Relaxed structures from a DFT study of C at the coincidence interface of Ru(0001) with two sheets of graphene

They can include metastable forms and reference structures, such as a clean host or a free molecule. Learned potentials proposed many of the starting structures, and made any amorphous part.

A periodic cell (C65Ru91), relaxed in r2SCAN+rVV10 with the first 45 atoms held:
156
Lattice="9.4387 2.3355 0 -6.7419 7.0064 0 -5.3935 1.557 21.6788" pbc="T T T"
C 0.652 2.34 15.32
C -6.762 7.011 15.32
C -4.403 7.597 15.32
C -5.752 7.985 15.275
C -1.706 1.754 15.358
C -3.054 2.145 15.386
C -0.696 2.728 15.373
C 3.01 2.925 15.358
C 1.661 3.314 15.373
C -3.391 3.509 15.397
C 5.372 3.507 15.397
C -4.739 3.899 15.386
C 4.023 3.898 15.386
C -5.076 5.262 15.358
C 3.686 5.261 15.397
C -6.424 5.65 15.373
C -4.065 6.236 15.373
C -8.11 7.398 15.373
C -3.393 8.57 15.373
C -1.033 4.089 15.487
C -2.381 4.481 15.474
C 1.326 4.673 15.488
C 2.339 5.649 15.474
C -2.72 5.847 15.488
C 2.005 7.013 15.487
C -2.046 8.182 15.487
C 0.319 8.764 15.488
C -1.033 9.153 15.474
C -0.021 5.062 15.56
C -0.358 6.428 15.624
C -1.71 6.819 15.56
C 0.657 7.403 15.56
Ru -3.054 1.765 18.671
Ru -7.096 4.091 18.667
Ru -4.411 4.089 18.671
Ru -1.71 4.089 18.667
Ru 1.001 4.087 18.668
Ru 3.694 4.088 18.671
Ru -8.449 6.44 18.668
Ru -5.756 6.429 18.675
Ru -3.065 6.421 18.668
Ru -0.358 6.428 18.653
Ru -7.097 8.766 18.675
Ru -4.402 8.759 18.675
Ru -1.707 8.768 18.667
Ru -0.358 0.2 1.157
Ru -1.71 2.535 1.169
Ru 0.989 2.535 1.161
Ru 3.69 2.537 1.157
Ru 6.382 2.537 1.168
Ru -3.054 4.868 1.156
Ru -0.36 4.869 1.158
Ru 2.341 4.872 1.157
Ru 5.038 4.869 1.159
Ru -4.402 7.205 1.166
Ru -1.707 7.208 1.162
Ru 0.988 7.206 1.158
Ru 3.689 7.204 1.16
Ru 0.994 0.978 3.297
Ru -3.058 3.312 3.303
Ru -0.359 3.313 3.291
Ru 2.337 3.316 3.292
Ru 5.033 3.312 3.304
Ru 7.732 3.311 3.299
Ru -4.404 5.649 3.295
Ru -1.706 5.646 3.299
Ru 0.991 5.648 3.288
Ru 3.687 5.648 3.29
Ru -3.056 7.982 3.3
Ru -0.36 7.981 3.293
Ru 2.34 7.978 3.293
Ru -1.708 2.536 5.421
Ru 0.996 2.538 5.419
Ru 3.679 2.532 5.399
Ru 6.379 2.531 5.418
Ru -3.06 4.873 5.4
Ru -0.358 4.87 5.412
Ru 2.337 4.866 5.421
Ru 5.029 4.869 5.423
Ru -7.086 7.196 5.379
Ru -4.407 7.201 5.438
Ru -1.711 7.199 5.42
Ru 0.997 7.202 5.413
Ru 3.684 7.203 5.426
Ru -1.642 0.938 7.511
Ru -0.36 3.324 7.54
Ru 4.965 3.259 7.549
Ru -3.051 3.385 7.538
Ru -5.777 7.985 7.541
Ru 2.345 3.307 7.568
Ru -4.4 5.635 7.571
Ru -1.726 5.634 7.562
Ru 0.985 5.644 7.56
Ru 3.651 5.661 7.555
Ru -3.049 8.005 7.553
Ru -0.362 7.968 7.556
Ru 2.336 7.996 7.559
C -2.997 1.711 8.773
Ru 0.958 2.545 9.592
Ru 2.32 4.85 9.62
Ru -5.783 4.85 9.65
Ru -0.381 4.89 9.576
Ru -7.055 7.164 9.63
Ru -4.396 7.229 9.618
Ru -1.7 7.204 9.565
Ru 0.978 7.191 9.571
Ru 3.629 2.522 9.661
Ru -3.073 4.943 9.659
Ru 4.959 4.896 9.712
Ru -0.335 9.425 9.847
Ru -1.659 2.6 9.887
C 0.743 2.419 11.87
C -4.329 2.579 11.911
C -3.305 3.569 11.934
C -6.035 4.355 11.948
C -3.619 4.937 11.946
C -5 5.31 11.869
C 3.751 5.316 11.918
C -5.332 6.676 11.857
C -6.709 7.053 11.883
C -4.298 7.63 11.933
C -7.019 8.427 11.879
C -4.648 9.006 11.905
C -1.631 1.805 11.957
C 3.105 2.965 11.972
C -1.943 3.187 12.005
C 2.732 4.352 11.969
C 5.446 3.537 12.097
C -9.392 7.815 12.103
C 0.404 3.772 12.213
C -7.707 6.085 12.231
C -2.304 9.572 12.202
C -0.932 4.16 12.281
C 1.404 4.743 12.27
C -2.624 5.894 12.308
C 2.066 7.073 12.266
C -2.966 7.245 12.296
C 0.384 8.8 12.343
C -1.974 8.219 12.442
C -1.286 5.503 12.496
C 1.072 6.096 12.465
C -0.276 6.478 12.611
C -0.623 7.837 12.566
Ru -4.403 2.535 20.714
Ru -1.708 2.537 20.71
Ru -5.755 4.867 20.707
Ru -3.055 4.87 20.711
Ru -0.357 4.872 20.701
Ru 2.338 4.871 20.706
Ru -9.799 7.207 20.708
Ru -7.103 7.206 20.711
Ru -4.402 7.203 20.713
Ru -1.704 7.204 20.7
Ru 0.989 7.204 20.701
Ru -5.751 9.545 20.706
Ru -3.052 9.54 20.713

A periodic cell (C65Ru90), relaxed in r2SCAN+rVV10 with the first 45 atoms held:
155
Lattice="9.4387 2.3355 0 -6.7419 7.0064 0 -5.3935 1.557 21.6788" pbc="T T T"
C 0.652 2.34 15.32
C -6.762 7.011 15.32
C -4.403 7.597 15.32
C -5.752 7.985 15.275
C -1.706 1.754 15.358
C -3.054 2.145 15.386
C -0.696 2.728 15.373
C 3.01 2.925 15.358
C 1.661 3.314 15.373
C -3.391 3.509 15.397
C 5.372 3.507 15.397
C -4.739 3.899 15.386
C 4.023 3.898 15.386
C -5.076 5.262 15.358
C 3.686 5.261 15.397
C -6.424 5.65 15.373
C -4.065 6.236 15.373
C -8.11 7.398 15.373
C -3.393 8.57 15.373
C -1.033 4.089 15.487
C -2.381 4.481 15.474
C 1.326 4.673 15.488
C 2.339 5.649 15.474
C -2.72 5.847 15.488
C 2.005 7.013 15.487
C -2.046 8.182 15.487
C 0.319 8.764 15.488
C -1.033 9.153 15.474
C -0.021 5.062 15.56
C -0.358 6.428 15.624
C -1.71 6.819 15.56
C 0.657 7.403 15.56
Ru -3.054 1.765 18.671
Ru -7.096 4.091 18.667
Ru -4.411 4.089 18.671
Ru -1.71 4.089 18.667
Ru 1.001 4.087 18.668
Ru 3.694 4.088 18.671
Ru -8.449 6.44 18.668
Ru -5.756 6.429 18.675
Ru -3.065 6.421 18.668
Ru -0.358 6.428 18.653
Ru -7.097 8.766 18.675
Ru -4.402 8.759 18.675
Ru -1.707 8.768 18.667
Ru -0.354 0.2 1.171
Ru -1.704 2.537 1.17
Ru 0.993 2.538 1.17
Ru 3.692 2.538 1.17
Ru 6.387 2.535 1.168
Ru -3.05 4.871 1.164
Ru -0.354 4.873 1.184
Ru 2.342 4.872 1.165
Ru 5.04 4.871 1.165
Ru -4.396 7.209 1.171
Ru -1.698 7.208 1.172
Ru 0.992 7.205 1.171
Ru 3.691 7.205 1.17
Ru 0.998 0.979 3.306
Ru -3.047 3.313 3.31
Ru -0.352 3.316 3.303
Ru 2.342 3.315 3.308
Ru 5.043 3.315 3.311
Ru 7.735 3.314 3.305
Ru -4.398 5.648 3.3
Ru -1.7 5.649 3.311
Ru 3.699 5.649 3.306
Ru 0.998 5.651 3.311
Ru -3.046 7.988 3.301
Ru -0.352 7.983 3.319
Ru 2.344 7.985 3.301
Ru -1.7 2.539 5.44
Ru 1.001 2.543 5.434
Ru 3.687 2.539 5.442
Ru 6.392 2.53 5.439
Ru -3.052 4.866 5.416
Ru 2.353 4.864 5.417
Ru 5.049 4.873 5.448
Ru -7.094 7.21 5.432
Ru -4.388 7.207 5.432
Ru -1.696 7.207 5.442
Ru 0.996 7.21 5.442
Ru 3.698 7.211 5.437
Ru -0.349 4.869 5.454
Ru -5.746 7.983 7.54
Ru -1.699 0.975 7.563
Ru -3.02 3.333 7.575
Ru -0.357 3.33 7.576
Ru 2.334 3.327 7.579
Ru 5.043 3.3 7.559
Ru -1.695 5.627 7.602
Ru 1.011 5.626 7.598
Ru -4.377 5.658 7.564
Ru 3.679 5.661 7.551
Ru -3.049 8.004 7.564
Ru -0.351 8.006 7.601
Ru 2.359 7.99 7.559
C -0.342 6.086 9.044
Ru -1.708 2.531 9.64
Ru 0.961 2.538 9.604
Ru 3.702 2.554 9.644
Ru -5.707 4.864 9.615
Ru 5.028 4.874 9.562
Ru -7.084 7.208 9.591
Ru -4.396 7.257 9.586
Ru -0.33 9.605 9.629
Ru 2.402 4.841 9.655
Ru -3.103 4.861 9.658
Ru -1.767 7.232 9.72
Ru 1.084 7.221 9.727
C -4.452 2.528 11.79
C -5.467 6.608 11.809
C -6.836 6.996 11.817
C -4.434 7.568 11.827
C -7.151 8.373 11.833
C -4.791 8.949 11.843
C -1.755 1.761 11.86
C 0.606 2.359 11.884
C 2.965 2.913 11.87
C -3.425 3.509 11.905
C 5.325 3.488 11.87
C -6.158 4.283 11.931
C 2.6 4.294 11.944
C -5.133 5.243 11.852
C 3.618 5.253 11.886
C -9.516 7.757 11.913
C -2.43 9.511 11.922
C -2.068 3.128 11.992
C -3.753 4.865 11.952
C -7.849 6.02 12.081
C 1.921 6.998 12.133
C -3.087 7.177 12.108
C 0.268 3.703 12.226
C -2.747 5.823 12.225
C -2.082 8.147 12.163
C 0.251 8.745 12.208
C -1.069 4.085 12.302
C 1.267 4.67 12.259
C 0.933 6.024 12.402
C -0.745 7.776 12.405
C -1.413 5.433 12.454
C -0.408 6.413 12.537
Ru -4.401 2.535 20.722
Ru -1.705 2.539 20.714
Ru -5.752 4.872 20.713
Ru -3.053 4.869 20.715
Ru -0.356 4.872 20.709
Ru 2.342 4.871 20.715
Ru -9.796 7.208 20.715
Ru -7.098 7.206 20.712
Ru -4.403 7.203 20.711
Ru -1.702 7.206 20.709
Ru 0.991 7.205 20.71
Ru -5.748 9.543 20.714
Ru -3.05 9.541 20.714

A slab (C65Ru91), relaxed in r2SCAN+rVV10 with the first 45 atoms held:
156
Lattice="9.4387 2.3355 0 -6.7419 7.0064 0 0 0 32.23" pbc="T T F"
C 0.99 0.979 9.718
C 2.339 0.591 9.763
C 3.349 1.564 9.815
C 0.652 2.34 9.763
C 9.419 2.34 9.763
C -0.696 2.728 9.815
C 8.071 2.727 9.815
C 3.01 2.925 9.8
C 1.661 3.314 9.815
C 5.372 3.507 9.839
C 4.023 3.898 9.829
C 7.733 4.089 9.8
C 6.385 4.48 9.829
C 3.686 5.261 9.839
C 6.048 5.844 9.839
C -4.065 6.236 9.815
C 4.7 6.234 9.829
C 4.363 7.597 9.8
C 3.015 7.985 9.815
C 4.696 1.176 9.93
C 7.061 1.758 9.931
C 5.709 2.147 9.916
C -1.033 4.089 9.93
C -2.381 4.481 9.916
C 1.326 4.673 9.931
C 2.339 5.649 9.916
C -2.72 5.847 9.931
C 2.005 7.013 9.93
C -0.021 5.062 10.002
C -1.71 6.819 10.002
C 0.657 7.403 10.002
C -0.358 6.428 10.066
Ru -0.355 1.76 13.117
Ru 2.34 1.753 13.117
Ru 5.035 1.762 13.11
Ru -1.71 4.089 13.11
Ru 1.001 4.087 13.111
Ru 3.694 4.088 13.114
Ru 6.385 4.1 13.114
Ru -5.756 6.429 13.117
Ru -3.065 6.421 13.111
Ru -0.358 6.428 13.096
Ru 2.343 6.426 13.11
Ru 5.028 6.424 13.114
Ru 0.99 8.775 13.111
C 0.03 0.016 6.476
C 2.389 0.6 6.477
C 4.749 1.183 6.505
C -0.308 1.378 6.475
C -1.656 1.767 6.486
C 7.109 1.767 6.504
C 2.052 1.962 6.476
C 0.704 2.351 6.477
C 4.412 2.546 6.495
C 3.063 2.935 6.487
C -1.993 3.13 6.495
C 6.771 3.13 6.494
C -3.341 3.519 6.496
C 5.423 3.519 6.495
C 0.367 3.714 6.496
C -0.982 4.103 6.505
C 2.726 4.298 6.495
C 1.378 4.686 6.505
C -3.679 4.881 6.495
C 5.086 4.881 6.493
C -5.027 5.271 6.486
C 3.738 5.271 6.496
C -1.319 5.465 6.517
C -2.667 5.854 6.505
C 1.041 6.049 6.516
C -0.307 6.438 6.523
C -5.364 6.633 6.476
C 3.4 6.633 6.495
C 2.052 7.022 6.504
C -3.004 7.217 6.496
C -0.645 7.801 6.516
C 1.715 8.385 6.495
Ru -4.402 7.203 15.146
Ru -1.708 2.538 15.159
Ru 0.994 2.535 15.157
Ru 3.689 2.534 15.159
Ru 6.385 2.537 15.158
Ru 9.08 2.535 15.156
Ru -3.055 4.87 15.157
Ru -0.358 4.872 15.152
Ru 2.341 4.87 15.157
Ru 5.036 4.869 15.164
Ru -1.706 7.204 15.152
Ru 0.989 7.206 15.152
Ru 3.686 7.205 15.159
Ru -0.358 1.756 17.284
Ru 2.339 1.754 17.296
Ru 5.036 1.754 17.282
Ru -1.705 4.095 17.288
Ru 0.99 4.092 17.286
Ru 3.684 4.091 17.291
Ru 6.384 4.091 17.29
Ru -5.751 6.428 17.296
Ru -3.056 6.428 17.294
Ru -0.359 6.426 17.283
Ru 2.337 6.428 17.286
Ru 5.035 6.428 17.285
Ru 0.99 8.76 17.288
Ru -1.707 2.535 19.418
Ru 0.99 2.534 19.426
Ru 3.687 2.533 19.428
Ru 6.385 2.533 19.419
Ru 9.08 2.533 19.427
Ru -3.055 4.869 19.428
Ru -0.357 4.871 19.421
Ru 2.336 4.869 19.421
Ru 5.034 4.868 19.419
Ru -4.403 7.204 19.418
Ru -1.706 7.204 19.427
Ru 0.99 7.203 19.421
Ru 3.686 7.204 19.427
Ru -0.357 1.755 21.542
Ru 5.034 1.755 21.542
Ru 6.384 4.092 21.549
Ru 5.035 6.428 21.543
Ru 2.338 1.757 21.567
Ru -1.709 4.094 21.56
Ru 0.988 4.089 21.563
Ru 3.686 4.089 21.56
Ru -5.753 6.425 21.567
Ru -3.053 6.426 21.566
Ru -0.36 6.43 21.562
Ru 2.341 6.427 21.562
Ru 0.992 8.763 21.559
Ru -1.709 2.536 23.683
Ru 0.985 2.531 23.701
Ru 3.689 2.536 23.696
Ru 6.387 2.536 23.683
Ru 9.079 2.536 23.696
Ru -3.055 4.868 23.697
Ru -0.357 4.875 23.686
Ru 2.334 4.869 23.686
Ru 5.036 4.867 23.683
Ru -4.402 7.205 23.661
Ru -1.707 7.211 23.701
Ru 0.994 7.203 23.685
Ru 3.693 7.203 23.701
Ru -0.416 1.783 25.729
Ru 5.087 1.794 25.729
Ru -1.701 4.095 25.736
Ru 0.982 4.085 25.74
Ru 3.683 4.096 25.735
Ru 6.383 4.093 25.732
Ru -0.36 6.438 25.74
Ru 2.349 6.425 25.739
Ru 5.041 6.365 25.729
Ru 0.988 8.758 25.736
Ru 2.338 1.848 25.8
Ru -5.832 6.382 25.799
Ru -2.975 6.382 25.8
C -4.404 7.206 26.777

A slab (C65Ru91), relaxed in r2SCAN+rVV10 with the first 45 atoms held:
156
Lattice="9.4387 2.3355 0 -6.7419 7.0064 0 0 0 32.23" pbc="T T F"
C 0.99 0.979 9.718
C 2.339 0.591 9.763
C 3.349 1.564 9.815
C 0.652 2.34 9.763
C 9.419 2.34 9.763
C -0.696 2.728 9.815
C 8.071 2.727 9.815
C 3.01 2.925 9.8
C 1.661 3.314 9.815
C 5.372 3.507 9.839
C 4.023 3.898 9.829
C 7.733 4.089 9.8
C 6.385 4.48 9.829
C 3.686 5.261 9.839
C 6.048 5.844 9.839
C -4.065 6.236 9.815
C 4.7 6.234 9.829
C 4.363 7.597 9.8
C 3.015 7.985 9.815
C 4.696 1.176 9.93
C 7.061 1.758 9.931
C 5.709 2.147 9.916
C -1.033 4.089 9.93
C -2.381 4.481 9.916
C 1.326 4.673 9.931
C 2.339 5.649 9.916
C -2.72 5.847 9.931
C 2.005 7.013 9.93
C -0.021 5.062 10.002
C -1.71 6.819 10.002
C 0.657 7.403 10.002
C -0.358 6.428 10.066
Ru -0.355 1.76 13.117
Ru 2.34 1.753 13.117
Ru 5.035 1.762 13.11
Ru -1.71 4.089 13.11
Ru 1.001 4.087 13.111
Ru 3.694 4.088 13.114
Ru 6.385 4.1 13.114
Ru -5.756 6.429 13.117
Ru -3.065 6.421 13.111
Ru -0.358 6.428 13.096
Ru 2.343 6.426 13.11
Ru 5.028 6.424 13.114
Ru 0.99 8.775 13.111
C 0.017 0.026 6.479
C 2.376 0.61 6.481
C 4.736 1.194 6.51
C -0.32 1.389 6.478
C -1.669 1.778 6.49
C 7.096 1.778 6.509
C 2.039 1.972 6.479
C 0.691 2.362 6.48
C 4.399 2.556 6.499
C 3.05 2.945 6.49
C -2.006 3.14 6.5
C 6.759 3.14 6.498
C -3.354 3.529 6.501
C 5.41 3.529 6.5
C 0.354 3.724 6.501
C -0.995 4.113 6.511
C 2.713 4.308 6.499
C 1.365 4.697 6.51
C -3.691 4.892 6.5
C 5.073 4.892 6.497
C -5.04 5.281 6.49
C 3.725 5.281 6.5
C -1.332 5.476 6.524
C -2.68 5.865 6.511
C 1.028 6.059 6.522
C -0.32 6.449 6.53
C -5.377 6.643 6.479
C 3.388 6.643 6.498
C 2.039 7.033 6.508
C -3.017 7.227 6.502
C -0.658 7.811 6.522
C 1.702 8.395 6.499
Ru -1.706 2.537 15.158
Ru 0.993 2.536 15.157
Ru 3.691 2.534 15.156
Ru 6.383 2.536 15.154
Ru 9.079 2.535 15.156
Ru -3.056 4.868 15.158
Ru -0.357 4.872 15.15
Ru 2.341 4.87 15.156
Ru 5.036 4.869 15.16
Ru -4.403 7.204 15.156
Ru -1.705 7.204 15.15
Ru 0.989 7.206 15.152
Ru 3.686 7.204 15.159
Ru -0.358 1.756 17.287
Ru 2.339 1.756 17.287
Ru 5.035 1.755 17.288
Ru -1.707 4.092 17.285
Ru 0.991 4.092 17.284
Ru 3.687 4.091 17.291
Ru 6.383 4.09 17.291
Ru -5.753 6.427 17.291
Ru -3.055 6.427 17.286
Ru -0.359 6.428 17.281
Ru 2.337 6.427 17.287
Ru 5.035 6.427 17.288
Ru 0.989 8.761 17.285
Ru -1.71 2.532 19.418
Ru 0.991 2.533 19.423
Ru 3.69 2.535 19.426
Ru 6.38 2.535 19.425
Ru 9.079 2.533 19.425
Ru -3.056 4.868 19.423
Ru -0.359 4.87 19.416
Ru 2.341 4.867 19.417
Ru 5.035 4.865 19.426
Ru -4.403 7.205 19.425
Ru -1.707 7.208 19.417
Ru 0.989 7.206 19.423
Ru 3.687 7.203 19.425
Ru -0.356 1.756 21.549
Ru -1.709 4.095 21.548
Ru 0.989 4.089 21.548
Ru -3.056 6.424 21.55
Ru -0.355 6.427 21.548
Ru 2.343 1.759 21.561
Ru 5.034 1.759 21.575
Ru 3.69 4.09 21.575
Ru 6.381 4.089 21.575
Ru -5.753 6.427 21.558
Ru 2.337 6.429 21.55
Ru 5.035 6.422 21.562
Ru 0.985 8.765 21.56
Ru -1.694 2.544 23.654
Ru 0.991 2.535 23.684
Ru 3.689 2.535 23.704
Ru 6.382 2.535 23.703
Ru 9.081 2.539 23.681
Ru -3.056 4.87 23.684
Ru -0.358 4.87 23.686
Ru 2.324 4.875 23.654
Ru 5.036 4.869 23.703
Ru -4.399 7.203 23.681
Ru -1.704 7.191 23.655
Ru 0.99 7.206 23.684
Ru 3.684 7.203 23.682
Ru 2.297 1.732 25.735
Ru -0.356 1.755 25.724
Ru -1.724 4.095 25.725
Ru 0.994 4.077 25.726
Ru -5.753 6.428 25.725
Ru -3.057 6.426 25.723
Ru -0.348 6.441 25.725
Ru 2.337 6.431 25.723
Ru 5.034 6.476 25.735
Ru 1.032 8.74 25.735
Ru 5.038 1.67 25.842
Ru 3.608 4.132 25.843
Ru 6.458 4.14 25.842
C 5.036 3.316 26.827

A slab (C65Ru91), relaxed in r2SCAN+rVV10 with the first 45 atoms held:
156
Lattice="9.4387 2.3355 0 -6.7419 7.0064 0 0 0 32.23" pbc="T T F"
C 0.99 0.979 9.718
C 2.339 0.591 9.763
C 3.349 1.564 9.815
C 0.652 2.34 9.763
C 9.419 2.34 9.763
C -0.696 2.728 9.815
C 8.071 2.727 9.815
C 3.01 2.925 9.8
C 1.661 3.314 9.815
C 5.372 3.507 9.839
C 4.023 3.898 9.829
C 7.733 4.089 9.8
C 6.385 4.48 9.829
C 3.686 5.261 9.839
C 6.048 5.844 9.839
C -4.065 6.236 9.815
C 4.7 6.234 9.829
C 4.363 7.597 9.8
C 3.015 7.985 9.815
C 4.696 1.176 9.93
C 7.061 1.758 9.931
C 5.709 2.147 9.916
C -1.033 4.089 9.93
C -2.381 4.481 9.916
C 1.326 4.673 9.931
C 2.339 5.649 9.916
C -2.72 5.847 9.931
C 2.005 7.013 9.93
C -0.021 5.062 10.002
C -1.71 6.819 10.002
C 0.657 7.403 10.002
C -0.358 6.428 10.066
Ru -0.355 1.76 13.117
Ru 2.34 1.753 13.117
Ru 5.035 1.762 13.11
Ru -1.71 4.089 13.11
Ru 1.001 4.087 13.111
Ru 3.694 4.088 13.114
Ru 6.385 4.1 13.114
Ru -5.756 6.429 13.117
Ru -3.065 6.421 13.111
Ru -0.358 6.428 13.096
Ru 2.343 6.426 13.11
Ru 5.028 6.424 13.114
Ru 0.99 8.775 13.111
C 2.32 5.539 5.577
C 0.968 0.868 6.433
C -0.373 1.256 6.447
C 3.334 1.453 6.436
C 1.982 1.853 6.424
C 4.343 2.437 6.439
C 1.633 3.199 6.416
C 0.291 3.581 6.436
C 4.024 3.791 6.42
C 2.643 4.245 6.399
C -3.754 4.748 6.44
C 5.033 4.755 6.433
C -0.039 4.937 6.437
C 1.044 5.906 6.414
C -4.083 6.119 6.437
C 4.693 6.108 6.421
C -5.441 6.501 6.426
C 3.283 6.46 6.401
C -3.07 7.094 6.448
C 0.644 7.304 6.439
C 2.985 7.883 6.42
C 1.646 8.275 6.439
C 5.699 2.039 6.46
C -0.715 2.614 6.454
C 8.052 2.624 6.456
C -2.059 3.008 6.46
C 6.705 3.007 6.462
C -2.395 4.363 6.458
C 6.373 4.368 6.457
C -1.372 5.338 6.455
C -1.72 6.704 6.458
C -0.697 7.675 6.457
C 2.326 5.536 7.145
Ru -1.706 2.537 15.158
Ru 0.992 2.536 15.155
Ru 3.69 2.534 15.157
Ru 6.384 2.536 15.156
Ru 9.079 2.535 15.156
Ru -3.055 4.869 15.156
Ru -0.357 4.872 15.15
Ru 2.341 4.87 15.156
Ru 5.036 4.87 15.162
Ru -4.402 7.204 15.155
Ru -1.704 7.204 15.15
Ru 0.989 7.205 15.15
Ru 3.686 7.204 15.158
Ru -0.358 1.757 17.288
Ru 2.339 1.756 17.288
Ru 5.036 1.754 17.287
Ru -1.706 4.093 17.287
Ru 0.989 4.093 17.287
Ru 3.686 4.091 17.29
Ru 6.384 4.091 17.29
Ru -5.752 6.427 17.288
Ru -3.054 6.427 17.286
Ru -0.358 6.427 17.284
Ru 2.337 6.427 17.287
Ru 5.035 6.428 17.29
Ru 0.989 8.761 17.287
Ru -1.707 2.534 19.422
Ru 0.99 2.534 19.421
Ru 3.687 2.533 19.422
Ru 6.384 2.533 19.422
Ru 9.08 2.534 19.421
Ru -3.055 4.869 19.422
Ru -0.358 4.869 19.422
Ru 2.338 4.869 19.422
Ru 5.035 4.869 19.422
Ru -4.403 7.204 19.421
Ru -1.706 7.204 19.422
Ru 0.99 7.204 19.422
Ru 3.686 7.204 19.422
Ru -0.358 1.756 21.558
Ru 2.338 1.756 21.558
Ru 5.035 1.756 21.558
Ru -1.706 4.092 21.558
Ru 0.99 4.091 21.558
Ru 3.687 4.091 21.558
Ru 6.384 4.092 21.558
Ru -5.752 6.427 21.558
Ru -3.055 6.427 21.558
Ru -0.358 6.427 21.558
Ru 2.338 6.427 21.558
Ru 5.035 6.427 21.558
Ru 0.99 8.763 21.558
Ru -1.705 2.535 23.689
Ru 0.991 2.535 23.689
Ru 3.688 2.535 23.689
Ru 6.385 2.535 23.689
Ru 9.082 2.535 23.689
Ru -3.054 4.87 23.689
Ru -0.357 4.87 23.689
Ru 2.34 4.87 23.689
Ru 5.036 4.87 23.689
Ru -4.402 7.206 23.689
Ru -1.705 7.205 23.689
Ru 0.991 7.206 23.689
Ru 3.688 7.206 23.689
Ru -0.358 1.758 25.733
Ru 2.339 1.757 25.733
Ru 5.036 1.757 25.733
Ru -1.706 4.093 25.733
Ru 0.991 4.093 25.733
Ru 3.688 4.093 25.733
Ru 6.384 4.093 25.733
Ru -5.751 6.428 25.733
Ru -3.054 6.428 25.733
Ru -0.358 6.428 25.733
Ru 2.339 6.428 25.733
Ru 5.036 6.428 25.733
Ru 0.991 8.764 25.733

A slab (C64Ru91), relaxed in r2SCAN+rVV10 with the first 45 atoms held:
155
Lattice="9.4387 2.3355 0 -6.7419 7.0064 0 0 0 32.23" pbc="T T F"
C 0.99 0.979 9.718
C 2.339 0.591 9.763
C 3.349 1.564 9.815
C 0.652 2.34 9.763
C 9.419 2.34 9.763
C -0.696 2.728 9.815
C 8.071 2.727 9.815
C 3.01 2.925 9.8
C 1.661 3.314 9.815
C 5.372 3.507 9.839
C 4.023 3.898 9.829
C 7.733 4.089 9.8
C 6.385 4.48 9.829
C 3.686 5.261 9.839
C 6.048 5.844 9.839
C -4.065 6.236 9.815
C 4.7 6.234 9.829
C 4.363 7.597 9.8
C 3.015 7.985 9.815
C 4.696 1.176 9.93
C 7.061 1.758 9.931
C 5.709 2.147 9.916
C -1.033 4.089 9.93
C -2.381 4.481 9.916
C 1.326 4.673 9.931
C 2.339 5.649 9.916
C -2.72 5.847 9.931
C 2.005 7.013 9.93
C -0.021 5.062 10.002
C -1.71 6.819 10.002
C 0.657 7.403 10.002
C -0.358 6.428 10.066
Ru -0.355 1.76 13.117
Ru 2.34 1.753 13.117
Ru 5.035 1.762 13.11
Ru -1.71 4.089 13.11
Ru 1.001 4.087 13.111
Ru 3.694 4.088 13.114
Ru 6.385 4.1 13.114
Ru -5.756 6.429 13.117
Ru -3.065 6.421 13.111
Ru -0.358 6.428 13.096
Ru 2.343 6.426 13.11
Ru 5.028 6.424 13.114
Ru 0.99 8.775 13.111
C 0.944 0.957 6.475
C -0.404 1.346 6.48
C 3.304 1.541 6.49
C 1.956 1.93 6.479
C 5.664 2.125 6.508
C 4.315 2.514 6.497
C -0.741 2.709 6.491
C 8.023 2.709 6.492
C -2.089 3.098 6.497
C 6.675 3.098 6.498
C 1.619 3.292 6.49
C 0.27 3.682 6.501
C 3.978 3.876 6.492
C 2.63 4.265 6.497
C -2.427 4.46 6.508
C 6.338 4.46 6.493
C -3.775 4.849 6.497
C 4.99 4.849 6.493
C -0.067 5.044 6.522
C -1.415 5.433 6.523
C 2.293 5.628 6.508
C 0.945 6.017 6.523
C -4.112 6.212 6.491
C 4.652 6.212 6.493
C -5.46 6.601 6.48
C 3.304 6.601 6.498
C -1.753 6.796 6.522
C -3.101 7.185 6.501
C 0.607 7.38 6.523
C -0.741 7.769 6.524
C 2.967 7.964 6.492
C 1.619 8.353 6.502
Ru -1.706 2.537 15.158
Ru 0.993 2.536 15.156
Ru 3.69 2.534 15.158
Ru 6.384 2.536 15.156
Ru 9.079 2.535 15.156
Ru -3.055 4.869 15.156
Ru -0.357 4.872 15.151
Ru 2.341 4.87 15.157
Ru 5.036 4.87 15.162
Ru -4.402 7.204 15.156
Ru -1.704 7.204 15.151
Ru 0.989 7.205 15.151
Ru 3.686 7.204 15.158
Ru -0.358 1.757 17.288
Ru 2.339 1.756 17.288
Ru 5.036 1.754 17.287
Ru -1.706 4.093 17.287
Ru 0.989 4.093 17.287
Ru 3.686 4.091 17.29
Ru 6.384 4.091 17.29
Ru -5.752 6.427 17.288
Ru -3.054 6.427 17.287
Ru -0.358 6.427 17.284
Ru 2.337 6.427 17.287
Ru 5.035 6.428 17.29
Ru 0.989 8.761 17.287
Ru -1.707 2.534 19.422
Ru 0.99 2.534 19.421
Ru 3.687 2.533 19.422
Ru 6.384 2.533 19.422
Ru 9.08 2.533 19.421
Ru -3.055 4.869 19.422
Ru -0.358 4.869 19.422
Ru 2.338 4.869 19.422
Ru 5.035 4.869 19.423
Ru -4.403 7.204 19.421
Ru -1.706 7.204 19.422
Ru 0.99 7.204 19.422
Ru 3.686 7.204 19.422
Ru -0.358 1.756 21.558
Ru 2.338 1.756 21.558
Ru 5.035 1.756 21.559
Ru -1.706 4.092 21.559
Ru 0.99 4.091 21.559
Ru 3.687 4.091 21.559
Ru 6.384 4.092 21.559
Ru -5.752 6.427 21.558
Ru -3.055 6.427 21.559
Ru -0.358 6.427 21.558
Ru 2.338 6.427 21.559
Ru 5.035 6.427 21.559
Ru 0.99 8.763 21.559
Ru -1.705 2.535 23.689
Ru 0.991 2.535 23.689
Ru 3.688 2.535 23.689
Ru 6.385 2.534 23.689
Ru 9.082 2.535 23.689
Ru -3.054 4.87 23.689
Ru -0.357 4.87 23.689
Ru 2.34 4.87 23.689
Ru 5.036 4.87 23.689
Ru -4.402 7.206 23.689
Ru -1.705 7.205 23.689
Ru 0.991 7.206 23.689
Ru 3.688 7.206 23.689
Ru -0.358 1.757 25.733
Ru 2.339 1.757 25.733
Ru 5.036 1.757 25.733
Ru -1.706 4.093 25.733
Ru 0.991 4.093 25.733
Ru 3.688 4.093 25.733
Ru 6.384 4.093 25.733
Ru -5.751 6.428 25.733
Ru -3.054 6.428 25.733
Ru -0.358 6.428 25.733
Ru 2.339 6.428 25.733
Ru 5.036 6.428 25.733
Ru 0.991 8.764 25.733
